Relaxed structures from a DFT study of an adlayer of atomic Zn on Cu(111)

They can include metastable forms and reference structures, such as a clean host or a free molecule. Learned potentials proposed many of the starting structures, and made any amorphous part.

A slab (Cu64Zn14), relaxed in rev-vdW-DF2 with the first 32 atoms held:
78
Lattice="10.2041 0 0 -5.102 8.837 0 0 0 22.5" pbc="T T F"
Cu 1.276 0.736 6
Cu 3.826 0.736 6
Cu 6.378 0.736 6
Cu 8.929 0.736 6
Cu 0 2.946 6
Cu 2.551 2.946 6
Cu 5.102 2.946 6
Cu 7.653 2.946 6
Cu -1.276 5.155 6
Cu 1.275 5.155 6
Cu 3.826 5.155 6
Cu 6.378 5.155 6
Cu -2.551 7.364 6
Cu 0 7.364 6
Cu 2.551 7.364 6
Cu 5.102 7.364 6
Cu 0 0 8.083
Cu 2.551 0 8.083
Cu 5.102 0 8.083
Cu 7.653 0 8.083
Cu -1.276 2.209 8.083
Cu 1.275 2.209 8.083
Cu 3.826 2.209 8.083
Cu 6.378 2.209 8.083
Cu -2.551 4.418 8.083
Cu 0 4.418 8.083
Cu 2.551 4.418 8.083
Cu 5.102 4.418 8.083
Cu -3.827 6.628 8.083
Cu -1.276 6.628 8.083
Cu 1.276 6.628 8.083
Cu 3.826 6.628 8.083
Cu -1.289 8.116 10.143
Cu -0.019 1.487 10.172
Cu 2.532 1.487 10.153
Cu 5.083 1.49 10.157
Cu 7.634 1.483 10.159
Cu -1.29 3.691 10.171
Cu 1.252 3.691 10.168
Cu 3.812 3.7 10.162
Cu 6.359 3.693 10.163
Cu -2.566 5.899 10.156
Cu -0.017 5.905 10.156
Cu 2.538 5.904 10.165
Cu 5.091 5.908 10.167
Cu -3.847 8.121 10.158
Cu 1.259 8.107 10.164
Cu 3.803 8.111 10.172
Cu 3.797 0.745 12.225
Cu 6.337 0.744 12.229
Cu 1.259 0.765 12.238
Cu 2.535 2.969 12.225
Cu -1.291 5.183 12.244
Cu 1.258 5.181 12.236
Cu 6.348 5.16 12.249
Cu -2.571 7.385 12.202
Cu -0.035 7.385 12.238
Cu 5.064 7.386 12.244
Cu 8.89 0.761 12.251
Cu -0.026 2.972 12.277
Cu 5.073 2.971 12.25
Cu 7.621 2.959 12.253
Cu 3.831 5.186 12.256
Cu 2.54 7.372 12.281
Zn 3.805 2.271 14.439
Zn 2.607 4.483 14.355
Zn 6.199 6.556 14.353
Zn 5.029 8.779 14.436
Zn 1.257 2.237 14.503
Zn 6.312 2.266 14.452
Zn 7.563 4.435 14.469
Zn -1.342 6.622 14.539
Zn 1.279 6.631 14.474
Zn -2.621 8.814 14.485
Zn 2.535 8.8 14.471
Zn 5.06 0.019 14.584
Zn 8.891 2.205 14.597
Zn -0.026 4.441 14.553

A slab (Cu64Zn14), relaxed in rev-vdW-DF2 with the first 32 atoms held:
78
Lattice="10.2041 0 0 -5.102 8.837 0 0 0 22.5" pbc="T T F"
Cu 1.276 0.736 6
Cu 3.826 0.736 6
Cu 6.378 0.736 6
Cu 8.929 0.736 6
Cu 0 2.946 6
Cu 2.551 2.946 6
Cu 5.102 2.946 6
Cu 7.653 2.946 6
Cu -1.276 5.155 6
Cu 1.275 5.155 6
Cu 3.826 5.155 6
Cu 6.378 5.155 6
Cu -2.551 7.364 6
Cu 0 7.364 6
Cu 2.551 7.364 6
Cu 5.102 7.364 6
Cu 0 0 8.083
Cu 2.551 0 8.083
Cu 5.102 0 8.083
Cu 7.653 0 8.083
Cu -1.276 2.209 8.083
Cu 1.275 2.209 8.083
Cu 3.826 2.209 8.083
Cu 6.378 2.209 8.083
Cu -2.551 4.418 8.083
Cu 0 4.418 8.083
Cu 2.551 4.418 8.083
Cu 5.102 4.418 8.083
Cu -3.827 6.628 8.083
Cu -1.276 6.628 8.083
Cu 1.276 6.628 8.083
Cu 3.826 6.628 8.083
Cu -0.014 1.476 10.161
Cu 2.539 1.483 10.166
Cu 5.088 1.476 10.161
Cu 7.641 1.483 10.166
Cu -1.293 3.69 10.165
Cu 1.264 3.689 10.171
Cu 3.81 3.69 10.165
Cu 6.367 3.689 10.171
Cu -2.566 5.901 10.162
Cu -0.015 5.898 10.155
Cu 2.536 5.901 10.162
Cu 5.087 5.898 10.155
Cu -3.837 8.109 10.155
Cu -1.292 8.112 10.156
Cu 1.265 8.109 10.155
Cu 3.81 8.112 10.156
Cu 1.256 0.738 12.239
Cu 3.803 0.734 12.242
Cu 6.358 0.738 12.239
Cu 8.905 0.734 12.242
Cu -0.027 2.958 12.248
Cu 5.076 2.958 12.248
Cu -1.304 5.162 12.243
Cu 1.27 5.164 12.249
Cu 3.798 5.162 12.243
Cu 6.372 5.164 12.249
Cu -0.017 7.378 12.212
Cu 5.085 7.378 12.212
Cu 2.528 2.964 12.27
Cu 7.63 2.964 12.27
Cu -2.566 7.365 12.254
Cu 2.536 7.365 12.254
Zn 5.085 0.017 14.447
Zn 10.187 0.017 14.447
Zn -0.019 4.432 14.424
Zn 5.083 4.432 14.424
Zn 1.286 2.272 14.483
Zn 3.789 2.269 14.473
Zn 6.388 2.272 14.483
Zn 8.891 2.269 14.473
Zn -1.317 6.596 14.474
Zn 1.278 6.596 14.467
Zn 3.785 6.596 14.474
Zn 6.38 6.596 14.467
Zn 2.536 0.012 14.621
Zn 7.638 0.012 14.621

A slab (Cu64Zn14), relaxed in rev-vdW-DF2 with the first 32 atoms held:
78
Lattice="10.2041 0 0 -5.102 8.837 0 0 0 22.5" pbc="T T F"
Cu 1.276 0.736 6
Cu 3.826 0.736 6
Cu 6.378 0.736 6
Cu 8.929 0.736 6
Cu 0 2.946 6
Cu 2.551 2.946 6
Cu 5.102 2.946 6
Cu 7.653 2.946 6
Cu -1.276 5.155 6
Cu 1.275 5.155 6
Cu 3.826 5.155 6
Cu 6.378 5.155 6
Cu -2.551 7.364 6
Cu 0 7.364 6
Cu 2.551 7.364 6
Cu 5.102 7.364 6
Cu 0 0 8.083
Cu 2.551 0 8.083
Cu 5.102 0 8.083
Cu 7.653 0 8.083
Cu -1.276 2.209 8.083
Cu 1.275 2.209 8.083
Cu 3.826 2.209 8.083
Cu 6.378 2.209 8.083
Cu -2.551 4.418 8.083
Cu 0 4.418 8.083
Cu 2.551 4.418 8.083
Cu 5.102 4.418 8.083
Cu -3.827 6.628 8.083
Cu -1.276 6.628 8.083
Cu 1.276 6.628 8.083
Cu 3.826 6.628 8.083
Cu -2.566 5.897 10.147
Cu 5.081 5.901 10.146
Cu -3.845 8.105 10.146
Cu -0.022 1.483 10.165
Cu 2.531 1.483 10.161
Cu 5.081 1.48 10.161
Cu 7.64 1.482 10.165
Cu -1.29 3.693 10.166
Cu 1.258 3.699 10.165
Cu 3.802 3.694 10.165
Cu 6.357 3.681 10.156
Cu -0.015 5.901 10.161
Cu 2.528 5.904 10.161
Cu -1.296 8.109 10.159
Cu 1.259 8.116 10.159
Cu 3.811 8.114 10.16
Cu 1.247 0.725 12.228
Cu -0.018 2.945 12.244
Cu 2.52 2.948 12.249
Cu 5.062 2.946 12.243
Cu 7.632 2.943 12.236
Cu -1.298 5.176 12.235
Cu 3.8 5.178 12.242
Cu 6.351 5.167 12.205
Cu -2.58 7.364 12.225
Cu -0.024 7.388 12.223
Cu 2.526 7.386 12.232
Cu 5.085 7.362 12.232
Cu 8.887 0.748 12.276
Cu 3.806 0.75 12.255
Cu 6.346 0.781 12.261
Cu 1.254 5.168 12.269
Zn 6.345 3.504 14.35
Zn -1.346 3.615 14.43
Zn -1.269 8.134 14.439
Zn 1.248 8.207 14.357
Zn -0.087 1.461 14.469
Zn 2.575 1.466 14.454
Zn 3.827 3.631 14.46
Zn -2.593 5.841 14.483
Zn -0.024 5.911 14.495
Zn 5.073 5.852 14.538
Zn 3.769 8.128 14.472
Zn 1.233 3.67 14.586
Zn 2.526 5.901 14.551
Zn -3.847 8.094 14.576

A slab (Cu64Zn16), relaxed in rev-vdW-DF2 with the first 32 atoms held:
80
Lattice="10.2041 0 0 -5.102 8.837 0 0 0 22.5" pbc="T T F"
Cu 1.276 0.736 6
Cu 3.826 0.736 6
Cu 6.378 0.736 6
Cu 8.929 0.736 6
Cu 0 2.946 6
Cu 2.551 2.946 6
Cu 5.102 2.946 6
Cu 7.653 2.946 6
Cu -1.276 5.155 6
Cu 1.275 5.155 6
Cu 3.826 5.155 6
Cu 6.378 5.155 6
Cu -2.551 7.364 6
Cu 0 7.364 6
Cu 2.551 7.364 6
Cu 5.102 7.364 6
Cu 0 0 8.083
Cu 2.551 0 8.083
Cu 5.102 0 8.083
Cu 7.653 0 8.083
Cu -1.276 2.209 8.083
Cu 1.275 2.209 8.083
Cu 3.826 2.209 8.083
Cu 6.378 2.209 8.083
Cu -2.551 4.418 8.083
Cu 0 4.418 8.083
Cu 2.551 4.418 8.083
Cu 5.102 4.418 8.083
Cu -3.827 6.628 8.083
Cu -1.276 6.628 8.083
Cu 1.276 6.628 8.083
Cu 3.826 6.628 8.083
Cu -0.022 1.486 10.159
Cu 2.529 1.486 10.159
Cu 5.08 1.486 10.159
Cu 7.632 1.486 10.159
Cu -1.297 3.695 10.159
Cu 1.254 3.695 10.159
Cu 3.805 3.695 10.159
Cu 6.356 3.695 10.159
Cu -2.573 5.904 10.159
Cu -0.022 5.904 10.159
Cu 2.529 5.904 10.159
Cu 5.081 5.904 10.159
Cu -3.848 8.113 10.159
Cu -1.297 8.113 10.159
Cu 1.254 8.113 10.159
Cu 3.805 8.113 10.159
Cu 1.254 0.75 12.233
Cu 3.805 0.751 12.233
Cu 6.356 0.75 12.233
Cu 8.907 0.75 12.233
Cu -0.022 2.96 12.233
Cu 2.529 2.96 12.234
Cu 5.08 2.96 12.233
Cu 7.631 2.96 12.233
Cu -1.297 5.169 12.233
Cu 1.254 5.169 12.233
Cu 3.805 5.169 12.233
Cu 6.356 5.169 12.234
Cu -2.573 7.378 12.233
Cu -0.022 7.378 12.233
Cu 2.529 7.378 12.233
Cu 5.08 7.378 12.233
Zn -1.267 2.201 14.489
Zn 1.284 2.201 14.486
Zn 3.835 2.201 14.487
Zn 6.386 2.201 14.487
Zn -2.542 4.411 14.487
Zn 0.009 4.41 14.488
Zn 2.56 4.411 14.487
Zn 5.11 4.41 14.488
Zn -3.818 6.619 14.486
Zn -1.267 6.62 14.485
Zn 1.285 6.62 14.485
Zn 3.835 6.62 14.486
Zn -5.093 8.829 14.489
Zn -2.542 8.829 14.487
Zn 0.009 8.829 14.489
Zn 2.559 8.829 14.487

A slab (Cu64Zn16), relaxed in rev-vdW-DF2 with the first 32 atoms held:
80
Lattice="10.2041 0 0 -5.102 8.837 0 0 0 22.5" pbc="T T F"
Cu 1.276 0.736 6
Cu 3.826 0.736 6
Cu 6.378 0.736 6
Cu 8.929 0.736 6
Cu 0 2.946 6
Cu 2.551 2.946 6
Cu 5.102 2.946 6
Cu 7.653 2.946 6
Cu -1.276 5.155 6
Cu 1.275 5.155 6
Cu 3.826 5.155 6
Cu 6.378 5.155 6
Cu -2.551 7.364 6
Cu 0 7.364 6
Cu 2.551 7.364 6
Cu 5.102 7.364 6
Cu 0 0 8.083
Cu 2.551 0 8.083
Cu 5.102 0 8.083
Cu 7.653 0 8.083
Cu -1.276 2.209 8.083
Cu 1.275 2.209 8.083
Cu 3.826 2.209 8.083
Cu 6.378 2.209 8.083
Cu -2.551 4.418 8.083
Cu 0 4.418 8.083
Cu 2.551 4.418 8.083
Cu 5.102 4.418 8.083
Cu -3.827 6.628 8.083
Cu -1.276 6.628 8.083
Cu 1.276 6.628 8.083
Cu 3.826 6.628 8.083
Cu -0.028 1.49 10.157
Cu 2.523 1.49 10.157
Cu 5.074 1.49 10.157
Cu 7.625 1.49 10.157
Cu -1.303 3.7 10.157
Cu 1.248 3.7 10.157
Cu 3.799 3.7 10.157
Cu 6.35 3.7 10.157
Cu -2.579 5.909 10.157
Cu -0.028 5.909 10.157
Cu 2.523 5.909 10.157
Cu 5.074 5.909 10.157
Cu -3.854 8.118 10.157
Cu -1.303 8.118 10.157
Cu 1.248 8.118 10.157
Cu 3.799 8.118 10.157
Cu 1.243 0.759 12.231
Cu 3.794 0.759 12.231
Cu 6.345 0.759 12.231
Cu 8.896 0.759 12.232
Cu -0.033 2.968 12.232
Cu 2.518 2.968 12.231
Cu 5.069 2.969 12.231
Cu 7.62 2.968 12.232
Cu -1.308 5.178 12.232
Cu 1.243 5.178 12.232
Cu 3.794 5.178 12.232
Cu 6.345 5.178 12.231
Cu -2.584 7.387 12.231
Cu -0.033 7.387 12.231
Cu 2.518 7.387 12.232
Cu 5.069 7.387 12.232
Zn -0.059 1.515 14.48
Zn 2.492 1.515 14.478
Zn 5.043 1.515 14.477
Zn 7.594 1.515 14.481
Zn -1.335 3.724 14.48
Zn 1.216 3.724 14.481
Zn 3.767 3.724 14.48
Zn 6.318 3.724 14.48
Zn -2.61 5.934 14.48
Zn -0.059 5.934 14.48
Zn 2.492 5.934 14.48
Zn 5.043 5.933 14.48
Zn -3.886 8.143 14.48
Zn -1.335 8.143 14.477
Zn 1.216 8.143 14.48
Zn 3.767 8.143 14.48
